Relaxed structures: R-3m Sr3V2O8(01-12) on Fm-3m CdF2(110)

1 cell of Sr3V2O8(01-12) on 2 of CdF2(110), with [2-1-10] along [001]; the film is strained by +2.2% and −3.6% in the plane and +0.4% along its normal. The learned potential PET-MAD placed the film on the substrate, for up to three pairs of terminations. DFT then relaxed up to 6 Å on each side of the interface, with the rest of the substrate held and the rest of the film rigid, and the same atoms of each slab alone.

The interface (20 Cd, 40 F, 40 O, 15 Sr and 10 V atoms), relaxed in r2SCAN+rVV10:
125
Lattice="0 5.3784 0 -7.6063 0 0 0 0 53.76" pbc="T T F"
F -7.603 1.417 6.606
F -3.8 1.417 6.606
F -3.805 3.964 6.6
F -0.002 3.964 6.6
Cd -5.704 2.69 6.797
Cd -1.9 2.69 6.797
Cd -3.804 5.378 8.447
Cd -0.001 5.378 8.447
F -5.705 1.318 8.579
F -1.901 1.318 8.579
F -5.707 4.059 8.582
F -1.903 4.059 8.582
F -3.804 1.342 10.428
F -0.001 1.342 10.428
F -3.805 4.034 10.427
F -0.002 4.034 10.427
Cd -5.706 2.689 10.463
Cd -1.903 2.689 10.463
Cd -3.803 0 12.329
Cd 0 0 12.329
F -5.705 1.345 12.329
F -1.902 1.345 12.329
F -5.705 4.034 12.329
F -1.902 4.034 12.329
F -3.803 1.345 14.23
F 0 1.345 14.23
Cd -5.705 2.689 14.23
Cd -1.902 2.689 14.23
F -3.803 4.034 14.23
F 0 4.034 14.23
Cd -3.803 0 16.132
Cd 0 0 16.132
F -5.705 1.345 16.132
F -1.902 1.345 16.132
F -5.705 4.034 16.132
F -1.902 4.034 16.132
F -3.803 1.345 18.033
F 0 1.345 18.033
Cd -5.705 2.689 18.033
Cd -1.902 2.689 18.033
F -3.803 4.034 18.033
F 0 4.034 18.033
Cd -7.599 0.008 19.878
Cd -3.8 0.013 19.95
F -5.718 4.051 19.853
F -5.613 1.37 19.971
F -1.963 1.391 19.964
F -1.915 4.063 19.959
F -7.577 1.408 21.655
F -7.508 4.044 21.753
F -4.016 4.112 21.821
Cd -5.694 2.692 21.863
Cd -1.914 2.795 21.88
F -3.733 1.433 22.08
F -2.037 4.621 23.208
Cd -0.045 0.115 23.461
Cd -4 5.378 23.833
F -5.813 1.417 23.876
F -1.223 2.062 23.905
F -5.841 4.054 23.918
Sr -7.192 2.754 25.595
O -0.419 5.193 25.583
O -3.267 5.198 25.899
V -1.729 0.188 26.603
O -1.568 1.817 27.128
O -5.835 1.612 27.323
O -6.093 4.162 27.432
Sr -3.77 3.143 27.62
O -1.623 4.54 27.951
V -5.816 0.219 28.296
O -4.296 0.045 29.057
Sr -0.019 2.917 29.19
O -7.065 0.345 29.475
O -2.668 2.773 29.84
Sr -2.121 0.196 30.178
O -5.463 2.898 30.381
V -3.905 2.875 31.043
O -0.605 1.492 31.701
O -0.57 4.21 31.671
Sr -5.95 0.171 31.862
O -3.68 4.246 32.031
O -3.738 1.531 32.069
V -0.394 2.863 32.693
O -6.456 2.911 33.41
Sr -2.192 0.188 33.659
O -1.623 2.845 33.892
O -4.815 0.192 34.211
Sr -4.244 2.864 34.451
O -7.591 0.156 34.709
V -6.041 0.186 35.414
O -2.705 1.52 36.043
O -2.741 4.182 36.072
Sr -0.479 2.86 36.234
O -5.816 1.556 36.403
O -5.873 4.22 36.44
V -2.53 0.174 37.065
O -0.986 0.222 37.782
Sr -4.328 2.877 38.031
O -3.758 0.156 38.264
O -6.951 2.881 38.583
Sr -6.38 0.175 38.823
O -2.12 2.845 39.081
V -0.57 2.875 39.786
O -4.877 1.492 40.444
O -4.841 4.21 40.414
Sr -2.615 0.171 40.605
O -0.403 1.531 40.812
O -0.345 4.246 40.775
V -4.665 2.863 41.437
O -3.112 2.838 42.113
Sr -6.454 0.18 42.405
O -5.909 2.934 42.629
O -1.486 0.019 42.972
Sr -0.922 2.824 43.16
O -4.241 0.243 43.476
V -2.694 0.133 44.196
O -7.072 1.373 44.646
Sr -4.73 2.659 44.856
O -2.399 1.577 45.032
O -2.563 4.129 45.176
O -6.781 4.029 45.392
V -6.707 0.302 45.963
O -5.196 0.814 46.468
Sr -0.971 2.866 46.575
O -0.284 0.533 47.157

The strained slab of R-3m Sr3V2O8(01-12) alone (40 O, 15 Sr and 10 V atoms), relaxed in r2SCAN+rVV10:
65
Lattice="0 5.3784 0 -7.6063 0 0 0 0 35.84" pbc="T T F"
O -0.736 5.191 7.005
Sr -0.019 2.884 7.568
O -3.428 4.969 7.715
V -1.904 0.071 8.21
O -1.807 1.729 8.767
O -6.045 1.621 8.979
O -6.21 4.168 9.128
Sr -3.878 3.082 9.317
O -1.548 4.386 9.531
V -5.92 0.238 9.964
O -4.376 0.133 10.697
Sr -0.078 2.922 10.994
O -7.132 0.352 11.184
O -2.701 2.801 11.532
Sr -2.157 0.189 11.76
O -5.495 2.926 12.049
V -3.943 2.884 12.726
O -0.643 1.502 13.384
O -0.608 4.219 13.354
Sr -5.988 0.18 13.546
O -3.718 4.255 13.715
O -3.776 1.54 13.752
V -0.432 2.873 14.377
O -6.494 2.921 15.094
Sr -2.231 0.197 15.342
O -1.661 2.855 15.576
O -4.853 0.202 15.895
Sr -4.282 2.873 16.135
O -0.023 0.165 16.393
V -6.079 0.195 17.098
O -2.744 1.53 17.726
O -2.779 4.191 17.756
Sr -0.518 2.869 17.917
O -5.854 1.566 18.087
O -5.911 4.229 18.124
V -2.568 0.183 18.749
O -1.024 0.232 19.466
Sr -4.366 2.886 19.714
O -3.797 0.165 19.948
O -6.989 2.891 20.266
Sr -6.418 0.184 20.506
O -2.158 2.854 20.764
V -0.608 2.884 21.47
O -4.915 1.502 22.128
O -4.879 4.219 22.098
Sr -2.653 0.18 22.289
O -0.441 1.54 22.496
O -0.383 4.255 22.459
V -4.704 2.873 23.12
O -3.151 2.847 23.796
Sr -6.492 0.189 24.088
O -5.947 2.943 24.313
O -1.524 0.029 24.656
Sr -0.961 2.833 24.844
O -4.28 0.252 25.159
V -2.732 0.142 25.879
O -7.11 1.382 26.33
Sr -4.769 2.668 26.539
O -2.437 1.587 26.716
O -2.602 4.139 26.86
O -6.819 4.038 27.076
V -6.745 0.312 27.646
O -5.234 0.823 28.152
Sr -1.009 2.876 28.259
O -0.322 0.542 28.841
